Relaxed structures from a DFT study of interstitial Ni at the C core of the basal 30° Shockley partial in SiC (P63mc)

They can include metastable forms and reference structures, such as a clean host or a free molecule. Learned potentials proposed many of the starting structures, and made any amorphous part.

The defect in the dipole's cell (C448NiSi448, charge -1, net moment 1 μB), relaxed in r2SCAN:
897
Lattice="19.1785 -20.1684 -0.681 18.2296 20.1684 0.7312 0 0 12.3107" pbc="T T T"
C 15.438 -0.334 0.026
C 19.058 -2.835 0.145
Si 20.82 -2.199 0.123
Si 11.831 0.26 0.058
C 17.263 -17.958 0.197
Si 20.83 -17.333 0.202
C 20.899 -5.354 0.236
Si 19.107 -4.729 0.22
C 13.749 -2.869 0.243
C 24.433 -2.801 0.18
Si 15.496 -2.221 0.165
Si 26.208 -2.138 0.194
C 15.548 -15.436 0.287
C 20.881 -15.442 0.254
Si 19.109 -14.809 0.263
C 19.137 -12.914 0.292
C 24.495 -12.921 0.318
Si 15.582 -12.289 0.324
Si 20.922 -12.289 0.293
C 15.591 -10.405 0.322
C 20.93 -10.398 0.302
Si 17.368 -9.772 0.3
Si 22.712 -9.762 0.324
C 17.363 -7.881 0.28
C 22.706 -7.86 0.316
Si 15.582 -7.261 0.293
Si 20.918 -7.244 0.281
C 15.566 -5.379 0.261
Si 13.783 -4.755 0.297
Si 24.474 -4.697 0.275
C 13.803 -12.906 0.364
C 10.256 -10.393 0.428
C 26.286 -10.402 0.386
Si 12.035 -9.773 0.374
C 12.033 -7.893 0.354
Si 10.254 -7.277 0.416
Si 26.284 -7.212 0.392
C 10.253 -5.407 0.427
C 26.281 -5.3 0.358
Si 28.069 -9.769 0.452
C 28.066 -7.855 0.478
Si 8.482 -4.778 0.516
Si 29.894 -4.7 0.544
Si 10.25 -2.29 0.466
C 31.671 -5.351 0.599
C 8.483 -2.905 0.581
C 29.938 -2.802 0.605
C 10.259 -0.464 0.609
C 3.219 -2.842 0.677
Si 5.004 -2.219 0.665
Si 31.75 -2.193 0.692
Si 8.624 0.285 0.679
C 5.085 -0.324 0.763
C 31.875 -0.298 0.84
Si 3.329 0.312 0.787
Si 35.414 0.32 0.844
Si 30.139 0.343 0.912
C 3.42 2.203 0.883
C 8.809 2.152 1.006
C 30.199 2.241 1.026
Si 7.033 2.807 0.951
Si 33.734 2.845 0.964
C 7.076 4.7 1.006
Si 5.295 5.345 0.971
Si 7.109 7.86 1.044
Si 28.478 2.971 1.142
Si 10.695 5.29 1.125
Si 32.014 5.374 1.07
C 10.688 7.211 1.127
C 12.503 4.691 1.247
C 28.488 4.826 1.163
Si 26.708 5.42 1.24
C 26.707 7.296 1.232
Si 12.471 7.85 1.205
Si 28.486 7.905 1.173
C 12.463 9.753 1.216
Si 24.925 10.399 1.23
C 24.927 12.278 1.227
Si 12.471 12.922 1.25
C 24.999 2.252 1.313
Si 12.539 2.792 1.322
C 23.182 4.752 1.319
Si 16.076 5.348 1.319
Si 21.403 5.372 1.338
C 16.052 7.246 1.28
C 21.383 7.264 1.308
Si 17.827 7.875 1.302
Si 23.152 7.897 1.284
C 17.817 9.765 1.293
C 23.148 9.775 1.268
Si 14.247 10.388 1.262
Si 19.595 10.399 1.294
C 14.251 12.29 1.284
C 19.601 12.292 1.305
Si 17.826 12.915 1.312
Si 23.158 12.91 1.275
C 17.85 14.804 1.346
C 23.173 14.792 1.309
Si 16.079 15.437 1.343
Si 21.411 15.433 1.346
Si 25.074 0.352 1.433
C 14.367 2.192 1.399
C 19.713 2.216 1.42
Si 17.922 2.836 1.415
Si 23.224 2.865 1.367
C 17.867 4.726 1.351
C 16.127 17.333 1.406
Si 17.918 17.963 1.425
C 23.346 -0.298 1.52
Si 14.555 0.295 1.543
Si 19.813 0.32 1.522
C 17.993 19.859 1.506
C 12.86 -0.361 1.586
C 18.069 -0.321 1.555
C 19.924 -17.959 1.727
Si 18.161 -17.329 1.743
C 16.401 -2.848 1.711
C 21.734 -2.823 1.686
Si 18.154 -2.21 1.67
Si 23.502 -2.182 1.683
C 18.21 -15.44 1.796
Si 16.442 -14.806 1.825
Si 21.785 -14.812 1.803
C 21.813 -12.913 1.831
Si 18.249 -12.29 1.835
C 18.259 -10.403 1.838
Si 20.037 -9.768 1.837
C 14.702 -7.892 1.843
C 20.032 -7.872 1.822
Si 18.248 -7.253 1.812
C 18.229 -5.367 1.772
C 23.583 -5.335 1.816
Si 16.443 -4.74 1.781
Si 21.783 -4.718 1.769
C 27.206 -2.722 1.814
Si 12.868 -2.245 1.787
C 16.468 -12.914 1.854
Si 12.922 -12.276 1.913
Si 23.601 -12.29 1.854
C 12.927 -10.401 1.905
C 23.607 -10.393 1.87
Si 14.704 -9.776 1.865
Si 25.392 -9.76 1.915
C 25.387 -7.847 1.92
Si 12.923 -7.279 1.88
Si 23.597 -7.23 1.86
C 12.917 -5.407 1.861
Si 27.191 -4.655 1.903
Si 9.364 -9.775 1.975
C 9.362 -7.901 1.962
Si 7.587 -7.281 2.027
Si 28.964 -7.225 2.035
Si 11.141 -4.796 1.958
C 11.129 -2.923 1.997
C 7.591 -5.412 2.055
C 28.975 -5.318 2.052
Si 5.833 -4.754 2.119
Si 29.05 -2.16 2.145
Si 32.579 -4.723 2.162
C 5.857 -2.863 2.188
C 32.628 -2.826 2.23
Si 7.642 -2.268 2.157
Si 2.346 -2.208 2.227
Si 34.427 -2.202 2.271
C 7.75 -0.364 2.284
C 2.416 -0.313 2.304
Si 0.662 0.318 2.324
Si 5.989 0.296 2.322
Si 27.634 0.55 2.347
C 34.513 -0.307 2.371
Si 32.757 0.328 2.405
Si 4.331 2.826 2.443
C 29.272 -0.294 2.456
C 6.108 2.188 2.464
C 32.84 2.218 2.498
C 4.383 4.72 2.495
Ni 9.958 -0.414 2.567
Si 9.776 2.712 2.624
Si 31.089 2.861 2.567
C 9.788 4.642 2.635
C 31.122 4.749 2.615
Si 7.997 5.312 2.566
C 8.005 7.225 2.589
C 27.619 2.368 2.705
Si 29.367 5.418 2.694
C 29.375 7.293 2.704
Si 9.791 7.848 2.656
C 9.785 9.756 2.681
Si 11.568 10.391 2.746
Si 25.851 2.918 2.823
C 25.826 4.79 2.797
Si 13.393 5.327 2.793
Si 24.053 5.397 2.843
C 13.374 7.231 2.759
C 18.721 7.255 2.847
C 24.042 7.281 2.821
Si 15.153 7.864 2.808
Si 20.492 7.884 2.845
Si 25.816 7.903 2.778
C 15.143 9.759 2.806
C 20.485 9.77 2.831
C 25.814 9.776 2.761
Si 16.924 10.393 2.83
Si 22.261 10.403 2.812
C 11.568 12.3 2.773
C 16.93 12.29 2.846
C 22.266 12.29 2.817
Si 15.151 12.914 2.833
Si 20.495 12.915 2.845
C 11.642 2.164 2.864
C 22.36 2.23 2.925
Si 15.244 2.822 2.933
Si 20.58 2.847 2.945
C 15.192 4.714 2.86
C 20.528 4.736 2.888
Si 18.745 5.36 2.883
C 15.175 14.807 2.866
C 20.514 14.802 2.878
Si 18.748 15.436 2.894
C 26.055 -0.248 2.987
Si 22.45 0.335 3.039
C 17.048 2.207 2.964
C 18.791 17.33 2.953
C 15.439 -0.335 3.114
C 20.707 -0.312 3.082
Si 11.936 0.275 3.064
Si 17.171 0.31 3.079
C 19.057 -2.835 3.225
Si 15.509 -2.224 3.244
Si 20.818 -2.199 3.203
C 17.262 -17.957 3.273
Si 20.825 -17.331 3.28
C 20.879 -15.439 3.332
Si 19.107 -14.808 3.341
C 15.574 -5.383 3.338
C 20.899 -5.354 3.315
Si 19.107 -4.73 3.299
C 13.768 -2.879 3.32
C 24.45 -2.788 3.257
Si 26.236 -2.118 3.278
C 15.548 -15.435 3.364
C 13.804 -12.906 3.442
C 19.136 -12.913 3.37
C 24.493 -12.916 3.396
Si 15.583 -12.29 3.401
Si 20.921 -12.288 3.371
C 15.593 -10.409 3.399
C 20.93 -10.397 3.38
Si 17.369 -9.774 3.378
Si 22.712 -9.762 3.402
C 12.035 -7.903 3.431
C 17.366 -7.883 3.357
C 22.706 -7.862 3.394
Si 15.587 -7.266 3.371
Si 20.918 -7.244 3.359
C 26.283 -5.299 3.434
Si 13.793 -4.767 3.375
Si 24.479 -4.69 3.352
C 10.255 -10.394 3.506
C 26.286 -10.402 3.464
Si 12.036 -9.78 3.451
Si 28.069 -9.768 3.53
Si 10.251 -7.299 3.491
Si 26.285 -7.212 3.469
C 10.247 -5.437 3.503
C 28.066 -7.855 3.555
Si 8.467 -4.815 3.599
Si 29.892 -4.701 3.627
Si 10.222 -2.395 3.635
C 31.671 -5.351 3.677
C 8.448 -2.955 3.675
C 29.934 -2.804 3.695
Si 4.989 -2.221 3.744
C 3.209 -2.845 3.753
Si 31.746 -2.188 3.777
C 5.053 -0.323 3.829
C 31.856 -0.294 3.936
Si 3.308 0.314 3.855
Si 35.416 0.321 3.92
Si 8.468 0.348 3.992
Si 30.099 0.351 4.007
C 3.412 2.206 3.961
Si 7.01 2.83 4.044
Si 33.734 2.845 4.041
C 8.79 2.185 4.125
C 30.202 2.239 4.11
C 7.068 4.713 4.085
Si 5.288 5.352 4.05
Si 32.015 5.373 4.147
Si 7.108 7.861 4.122
Si 28.472 2.927 4.229
C 28.484 4.802 4.245
Si 10.696 5.294 4.202
C 10.688 7.212 4.204
C 12.501 4.692 4.326
Si 26.71 5.414 4.318
C 26.707 7.292 4.31
Si 12.471 7.851 4.282
Si 28.485 7.905 4.251
C 12.463 9.754 4.294
C 23.147 9.775 4.346
Si 14.247 10.389 4.339
Si 24.925 10.398 4.308
C 24.926 12.277 4.307
Si 12.471 12.922 4.327
C 24.999 2.261 4.387
Si 12.538 2.795 4.409
Si 23.225 2.865 4.443
C 17.866 4.726 4.429
C 23.182 4.753 4.396
Si 16.076 5.348 4.398
Si 21.403 5.373 4.416
C 16.052 7.246 4.358
C 21.382 7.264 4.385
Si 17.826 7.875 4.38
Si 23.152 7.896 4.362
C 17.817 9.765 4.371
Si 19.595 10.398 4.372
C 14.251 12.29 4.362
C 19.601 12.292 4.382
Si 17.826 12.914 4.39
Si 23.157 12.908 4.353
C 17.849 14.804 4.423
C 23.169 14.789 4.387
Si 16.079 15.437 4.421
Si 21.407 15.431 4.423
C 10 -0.631 4.457
Si 25.114 0.369 4.495
C 14.358 2.187 4.476
C 19.711 2.215 4.499
Si 17.92 2.835 4.494
C 16.127 17.332 4.482
Si 17.917 17.963 4.502
C 18.064 -0.322 4.641
C 23.366 -0.289 4.582
Si 14.52 0.287 4.621
Si 19.809 0.32 4.605
C 17.993 19.859 4.58
C 12.795 -0.374 4.661
C 19.92 -17.958 4.805
Si 18.158 -17.329 4.822
Si 21.785 -4.717 4.846
C 16.402 -2.848 4.795
C 21.737 -2.821 4.762
Si 18.154 -2.211 4.751
Si 23.507 -2.174 4.756
C 18.208 -15.439 4.875
Si 16.441 -14.806 4.904
Si 21.781 -14.808 4.882
C 16.467 -12.914 4.933
C 21.812 -12.91 4.91
Si 18.248 -12.29 4.913
Si 23.602 -12.291 4.933
C 18.258 -10.403 4.917
C 23.607 -10.394 4.949
Si 14.707 -9.781 4.943
Si 20.037 -9.768 4.916
C 14.709 -7.9 4.92
C 20.032 -7.873 4.9
Si 18.248 -7.254 4.89
Si 23.598 -7.23 4.936
C 12.934 -5.432 4.936
C 18.23 -5.367 4.851
C 23.584 -5.335 4.891
Si 16.444 -4.741 4.861
C 27.198 -2.732 4.895
Si 12.87 -2.272 4.854
Si 12.922 -12.277 4.991
C 12.929 -10.402 4.984
Si 25.392 -9.759 4.993
C 9.36 -7.905 5.045
C 25.388 -7.847 4.998
Si 12.932 -7.294 4.957
Si 11.157 -4.857 5.029
Si 27.188 -4.659 4.981
Si 9.363 -9.777 5.056
Si 7.585 -7.285 5.112
Si 28.964 -7.226 5.113
C 7.584 -5.418 5.144
C 28.972 -5.322 5.131
C 11.174 -3.032 5.054
Si 5.826 -4.758 5.199
Si 32.581 -4.725 5.239
Si 7.598 -2.254 5.234
Si 29.021 -2.149 5.223
C 5.833 -2.87 5.267
C 32.634 -2.829 5.306
Si 2.341 -2.208 5.306
Si 34.43 -2.202 5.348
C 7.559 -0.354 5.412
C 2.408 -0.312 5.383
C 34.522 -0.307 5.446
Si 0.656 0.319 5.402
Si 5.881 0.309 5.419
C 29.16 -0.264 5.517
Si 32.77 0.33 5.474
C 6.08 2.197 5.544
Si 4.316 2.837 5.524
C 32.844 2.22 5.576
Si 31.093 2.863 5.641
C 4.377 4.727 5.574
Si 7.998 5.313 5.648
Si 9.789 2.744 5.715
C 9.792 4.658 5.715
C 31.123 4.75 5.692
C 8.005 7.226 5.668
Si 9.792 7.849 5.734
C 27.59 2.372 5.778
Si 29.369 5.42 5.764
C 13.374 7.233 5.836
C 29.375 7.295 5.779
C 9.785 9.756 5.759
C 25.813 9.774 5.839
Si 11.568 10.392 5.824
C 11.63 2.15 5.935
Si 25.837 2.928 5.898
C 15.19 4.712 5.937
C 25.82 4.797 5.876
Si 13.392 5.328 5.873
Si 24.05 5.4 5.92
C 18.721 7.255 5.925
C 24.04 7.282 5.898
Si 15.153 7.865 5.886
Si 20.492 7.884 5.923
Si 25.815 7.902 5.855
C 15.143 9.759 5.884
C 20.484 9.77 5.909
Si 16.924 10.393 5.907
Si 22.261 10.402 5.891
C 11.568 12.3 5.851
C 16.93 12.29 5.923
C 22.266 12.289 5.896
Si 15.152 12.914 5.911
Si 20.494 12.915 5.923
C 15.177 14.806 5.944
C 10.201 -0.547 5.987
C 25.949 -0.285 6.044
C 17.041 2.205 6.042
C 22.363 2.229 6.003
Si 15.238 2.819 6.013
Si 20.581 2.846 6.023
C 20.529 4.735 5.966
Si 18.745 5.36 5.961
C 20.513 14.801 5.957
Si 18.746 15.436 5.973
C 18.787 17.33 6.032
Si 22.461 0.335 6.109
Si 27.59 0.554 6.141
C 15.406 -0.335 6.194
C 20.714 -0.312 6.158
Si 11.858 0.254 6.155
Si 17.151 0.309 6.158
C 19.059 -2.835 6.304
C 24.434 -2.801 6.336
Si 15.499 -2.223 6.324
Si 20.821 -2.2 6.281
Si 26.209 -2.138 6.35
C 17.262 -17.957 6.352
Si 20.821 -17.328 6.359
C 15.547 -15.435 6.443
C 20.877 -15.438 6.41
Si 19.106 -14.807 6.419
C 19.136 -12.912 6.448
Si 20.921 -12.288 6.45
C 17.365 -7.882 6.436
Si 15.585 -7.264 6.449
Si 20.919 -7.244 6.437
C 15.57 -5.381 6.417
C 20.9 -5.354 6.393
Si 19.108 -4.73 6.378
Si 24.474 -4.697 6.431
C 13.758 -2.871 6.401
C 13.803 -12.906 6.521
C 24.498 -12.924 6.473
Si 15.582 -12.29 6.481
C 15.593 -10.408 6.479
C 20.93 -10.397 6.459
C 26.286 -10.402 6.542
Si 12.036 -9.778 6.531
Si 17.368 -9.773 6.456
Si 22.712 -9.762 6.48
C 12.034 -7.901 6.51
C 22.706 -7.861 6.472
Si 26.284 -7.212 6.548
C 26.281 -5.3 6.513
Si 13.788 -4.763 6.454
C 10.255 -10.395 6.586
Si 28.069 -9.769 6.608
C 28.066 -7.855 6.633
Si 10.25 -7.297 6.575
C 10.247 -5.436 6.582
Si 10.263 -2.355 6.552
Si 8.479 -4.789 6.668
Si 29.894 -4.7 6.7
C 8.483 -2.91 6.723
C 31.671 -5.351 6.754
C 3.203 -2.847 6.833
C 29.938 -2.802 6.76
Si 4.978 -2.219 6.826
Si 31.751 -2.193 6.848
C 5.008 -0.325 6.93
Si 8.649 0.226 6.886
Si 3.285 0.316 6.948
C 31.877 -0.298 6.995
Si 35.413 0.321 7
C 3.405 2.208 7.041
Si 30.14 0.343 7.067
Si 7.04 2.784 7.115
Si 33.734 2.845 7.12
Si 5.298 5.339 7.128
C 8.838 2.113 7.175
C 30.199 2.241 7.182
C 7.084 4.686 7.161
Si 32.013 5.374 7.226
Si 7.11 7.86 7.201
Si 28.478 2.971 7.297
C 28.488 4.826 7.319
Si 10.698 5.298 7.284
C 10.689 7.216 7.282
Si 28.486 7.903 7.33
C 12.5 4.69 7.401
Si 26.708 5.42 7.395
C 16.051 7.245 7.435
C 26.706 7.295 7.388
Si 12.472 7.853 7.36
Si 23.152 7.896 7.44
C 12.463 9.755 7.371
C 17.816 9.765 7.448
C 23.147 9.774 7.425
Si 14.247 10.389 7.417
Si 24.924 10.397 7.388
C 14.252 12.291 7.439
C 24.925 12.275 7.388
Si 12.471 12.922 7.405
Si 23.156 12.907 7.433
C 25 2.252 7.468
Si 12.529 2.79 7.489
Si 23.225 2.865 7.523
C 17.866 4.725 7.506
C 23.182 4.752 7.475
Si 16.075 5.346 7.475
Si 21.404 5.372 7.494
C 21.383 7.264 7.463
Si 17.826 7.875 7.457
Si 19.595 10.398 7.45
C 19.601 12.291 7.461
Si 17.826 12.914 7.468
C 17.849 14.804 7.502
C 23.167 14.788 7.468
Si 16.078 15.437 7.499
Si 21.405 15.43 7.503
Si 25.075 0.352 7.589
C 14.351 2.19 7.555
C 19.709 2.215 7.575
Si 17.918 2.834 7.571
C 16.126 17.333 7.561
Si 17.916 17.963 7.582
C 18.056 -0.322 7.713
C 23.347 -0.298 7.676
Si 14.475 0.291 7.706
Si 19.805 0.319 7.679
C 17.991 19.859 7.662
C 21.735 -2.824 7.842
Si 18.149 -2.211 7.828
Si 23.503 -2.182 7.839
C 12.731 -0.356 7.754
C 19.92 -17.958 7.885
Si 18.159 -17.328 7.9
C 18.227 -5.366 7.928
Si 16.441 -4.739 7.939
Si 21.784 -4.718 7.925
C 16.395 -2.846 7.872
Si 12.842 -2.243 7.931
C 18.208 -15.439 7.953
Si 16.441 -14.805 7.982
Si 21.786 -14.812 7.958
C 16.467 -12.914 8.011
C 21.814 -12.913 7.987
Si 18.248 -12.289 7.992
Si 23.604 -12.294 8.01
C 18.258 -10.402 7.995
C 23.608 -10.396 8.026
Si 14.703 -9.775 8.021
Si 20.037 -9.767 7.994
C 14.701 -7.89 7.998
C 20.031 -7.872 7.978
Si 12.921 -7.275 8.035
Si 18.247 -7.253 7.968
Si 23.597 -7.23 8.015
C 12.913 -5.402 8.013
C 23.583 -5.335 7.972
C 27.207 -2.722 7.97
Si 12.922 -12.276 8.07
C 12.927 -10.4 8.063
Si 9.363 -9.774 8.135
Si 25.392 -9.76 8.071
C 9.361 -7.9 8.125
C 25.387 -7.848 8.076
Si 11.136 -4.789 8.095
Si 27.191 -4.655 8.058
C 11.119 -2.921 8.092
Si 7.588 -7.274 8.187
Si 28.965 -7.225 8.19
C 7.593 -5.402 8.214
C 28.975 -5.318 8.207
Si 5.834 -4.749 8.273
Si 32.579 -4.723 8.318
C 5.855 -2.862 8.334
Si 7.637 -2.243 8.3
Si 29.05 -2.16 8.3
C 32.628 -2.826 8.386
Si 2.341 -2.208 8.387
Si 34.427 -2.202 8.427
C 7.684 -0.36 8.393
C 2.401 -0.313 8.472
C 34.514 -0.307 8.528
Si 0.654 0.319 8.486
Si 5.959 0.292 8.455
Si 27.635 0.55 8.502
C 29.272 -0.294 8.611
Si 32.758 0.329 8.561
C 6.1 2.182 8.616
Si 4.331 2.826 8.597
C 32.84 2.218 8.654
Si 31.089 2.861 8.723
C 4.384 4.719 8.65
Si 8.002 5.306 8.723
C 8.006 7.222 8.744
Si 9.795 2.717 8.784
C 9.793 4.648 8.787
C 31.122 4.749 8.771
Si 9.791 7.848 8.812
C 9.785 9.756 8.837
C 27.619 2.368 8.86
Si 13.392 5.326 8.949
Si 29.367 5.418 8.85
C 13.374 7.232 8.913
C 29.375 7.294 8.86
Si 25.816 7.903 8.934
C 25.814 9.775 8.918
Si 11.568 10.392 8.901
C 11.568 12.3 8.929
C 11.634 2.161 9.021
Si 25.851 2.918 8.978
C 15.191 4.713 9.014
C 20.528 4.736 9.043
C 25.826 4.79 8.952
Si 18.745 5.36 9.038
Si 24.053 5.397 8.998
C 18.72 7.255 9.002
C 24.042 7.281 8.976
Si 15.152 7.864 8.963
Si 20.492 7.884 9
C 15.143 9.759 8.962
C 20.484 9.77 8.987
Si 16.924 10.393 8.985
Si 22.261 10.403 8.969
C 16.93 12.29 9.001
C 22.265 12.29 8.975
Si 15.151 12.914 8.989
Si 20.494 12.915 9.001
C 15.175 14.807 9.022
C 20.513 14.801 9.036
C 26.056 -0.248 9.143
C 17.04 2.205 9.119
C 22.359 2.229 9.08
Si 15.237 2.819 9.09
Si 20.579 2.847 9.099
Si 18.746 15.435 9.051
C 18.787 17.329 9.111
C 20.706 -0.313 9.234
Si 17.143 0.308 9.23
Si 22.449 0.335 9.193
C 15.394 -0.333 9.266
Si 11.791 0.259 9.283
C 17.262 -17.957 9.43
Si 20.829 -17.332 9.435
C 19.056 -2.836 9.38
C 24.45 -2.788 9.412
Si 15.486 -2.22 9.399
Si 20.817 -2.2 9.358
Si 26.237 -2.118 9.433
C 15.548 -15.435 9.52
C 20.881 -15.441 9.487
Si 19.108 -14.809 9.496
C 19.137 -12.914 9.525
Si 20.922 -12.289 9.527
C 20.93 -10.398 9.536
Si 17.367 -9.771 9.534
C 17.362 -7.88 9.513
C 22.705 -7.862 9.55
Si 15.581 -7.259 9.527
Si 20.918 -7.244 9.515
C 15.563 -5.377 9.493
C 20.898 -5.354 9.471
Si 13.779 -4.751 9.531
Si 19.106 -4.73 9.455
Si 24.48 -4.69 9.508
C 13.739 -2.862 9.475
C 10.213 -0.48 9.517
C 13.804 -12.905 9.598
C 24.497 -12.923 9.551
Si 15.582 -12.288 9.558
C 15.591 -10.405 9.556
C 26.286 -10.403 9.619
Si 12.035 -9.772 9.608
Si 22.712 -9.763 9.557
C 12.033 -7.893 9.587
Si 10.254 -7.276 9.649
Si 26.285 -7.212 9.624
C 26.283 -5.3 9.589
Si 10.236 -2.26 9.65
C 10.256 -10.391 9.663
Si 28.07 -9.769 9.685
C 28.066 -7.855 9.71
C 10.252 -5.408 9.655
Si 8.482 -4.773 9.747
C 31.67 -5.351 9.833
Si 29.892 -4.701 9.782
C 8.479 -2.907 9.805
C 29.934 -2.804 9.85
C 3.216 -2.844 9.909
Si 4.999 -2.219 9.897
Si 31.745 -2.188 9.933
Si 8.66 0.244 9.945
C 5.063 -0.325 9.986
Si 3.318 0.312 10.016
C 31.856 -0.294 10.092
Si 35.415 0.321 10.079
C 3.416 2.204 10.116
Si 30.099 0.351 10.162
C 8.823 2.134 10.248
Si 7.044 2.792 10.186
Si 33.734 2.846 10.197
C 7.08 4.692 10.238
Si 5.299 5.34 10.204
C 30.202 2.239 10.266
Si 32.015 5.374 10.303
Si 7.109 7.859 10.277
Si 28.472 2.927 10.384
C 28.484 4.802 10.4
Si 10.698 5.294 10.356
C 10.689 7.214 10.359
Si 12.471 7.851 10.437
Si 28.485 7.907 10.407
C 12.463 9.754 10.449
C 24.999 2.261 10.542
C 12.502 4.691 10.481
Si 26.71 5.415 10.474
C 16.052 7.246 10.512
C 21.383 7.265 10.541
C 26.708 7.293 10.466
Si 17.826 7.875 10.534
Si 23.153 7.897 10.517
C 17.817 9.765 10.526
C 23.148 9.776 10.502
Si 14.247 10.389 10.495
Si 19.595 10.398 10.528
Si 24.926 10.401 10.465
C 14.251 12.29 10.517
C 19.601 12.292 10.539
C 24.928 12.282 10.463
Si 12.471 12.922 10.483
Si 17.826 12.914 10.546
Si 23.158 12.911 10.51
C 23.173 14.793 10.543
Si 25.114 0.369 10.649
C 14.358 2.192 10.636
Si 12.533 2.789 10.562
Si 17.92 2.835 10.647
Si 23.225 2.866 10.597
C 17.866 4.726 10.583
C 23.182 4.753 10.552
Si 16.075 5.347 10.552
Si 21.404 5.373 10.571
C 17.849 14.804 10.58
Si 16.079 15.437 10.577
Si 21.41 15.433 10.579
C 16.127 17.332 10.639
C 23.366 -0.289 10.735
C 19.71 2.215 10.652
Si 17.917 17.963 10.66
C 17.992 19.859 10.743
C 18.061 -0.322 10.783
Si 14.492 0.293 10.794
Si 19.807 0.319 10.753
C 16.393 -2.847 10.945
C 21.737 -2.821 10.916
Si 18.148 -2.211 10.903
Si 23.507 -2.174 10.911
C 12.767 -0.351 10.854
C 19.925 -17.96 10.961
Si 18.161 -17.33 10.977
C 18.21 -15.44 11.03
Si 21.786 -14.813 11.035
Si 18.246 -7.253 11.045
C 18.226 -5.366 11.005
C 23.584 -5.335 11.046
Si 16.439 -4.738 11.014
Si 21.785 -4.717 11.001
Si 12.84 -2.232 11.017
Si 16.442 -14.806 11.059
C 16.468 -12.914 11.088
C 21.814 -12.914 11.064
Si 12.922 -12.274 11.146
Si 18.248 -12.29 11.068
Si 23.603 -12.293 11.087
C 12.927 -10.398 11.139
C 18.258 -10.402 11.072
C 23.608 -10.395 11.103
Si 14.703 -9.773 11.098
Si 20.037 -9.768 11.071
Si 25.393 -9.76 11.148
C 14.699 -7.887 11.076
C 20.03 -7.872 11.055
Si 12.919 -7.269 11.112
Si 23.598 -7.23 11.091
C 12.909 -5.396 11.092
Si 27.188 -4.659 11.137
C 27.198 -2.732 11.051
Si 9.365 -9.769 11.211
C 9.364 -7.892 11.199
C 25.388 -7.847 11.153
Si 11.133 -4.77 11.179
C 11.11 -2.906 11.189
Si 7.59 -7.271 11.263
Si 28.964 -7.227 11.268
C 7.596 -5.4 11.292
C 28.972 -5.322 11.286
Si 5.837 -4.748 11.351
Si 32.581 -4.725 11.395
C 5.86 -2.86 11.416
Si 7.642 -2.242 11.375
Si 29.021 -2.149 11.379
C 32.633 -2.829 11.462
Si 2.351 -2.208 11.462
Si 34.43 -2.202 11.504
C 7.695 -0.353 11.468
C 2.425 -0.313 11.545
Si 5.974 0.296 11.535
C 34.52 -0.307 11.602
Si 0.666 0.318 11.561
Si 32.769 0.33 11.63
C 29.16 -0.264 11.672
C 6.102 2.187 11.692
C 32.843 2.22 11.731
Si 4.334 2.827 11.673
C 4.384 4.72 11.728
Si 9.788 2.73 11.848
Si 31.093 2.863 11.797
C 31.123 4.75 11.847
Si 8 5.309 11.798
C 8.005 7.224 11.822
C 27.59 2.372 11.933
C 9.792 4.653 11.863
Si 29.369 5.421 11.919
C 29.376 7.295 11.934
Si 9.791 7.847 11.889
C 9.785 9.755 11.914
C 25.82 4.797 12.032
Si 13.393 5.328 12.025
C 13.374 7.233 11.992
Si 15.153 7.865 12.041
Si 25.817 7.905 12.01
C 15.143 9.759 12.039
C 25.815 9.778 11.994
Si 11.568 10.391 11.979
Si 22.261 10.403 12.046
C 11.568 12.3 12.007
C 11.629 2.156 12.096
Si 25.837 2.928 12.053
C 15.193 4.716 12.092
C 20.529 4.736 12.121
Si 18.745 5.36 12.116
Si 24.05 5.4 12.075
C 18.721 7.255 12.08
C 24.041 7.284 12.054
Si 20.493 7.884 12.078
C 20.485 9.77 12.065
Si 16.924 10.393 12.063
C 16.93 12.29 12.079
C 22.266 12.291 12.051
Si 15.151 12.913 12.066
Si 20.495 12.916 12.078
C 15.176 14.806 12.099
C 20.515 14.802 12.112
Si 18.748 15.436 12.128
C 25.948 -0.285 12.199
C 17.048 2.207 12.196
C 22.363 2.23 12.157
Si 15.245 2.823 12.165
Si 20.581 2.846 12.177
C 18.793 17.331 12.188
C 20.714 -0.312 12.309
Si 17.168 0.31 12.304
Si 22.461 0.335 12.262
Si 27.589 0.554 12.296
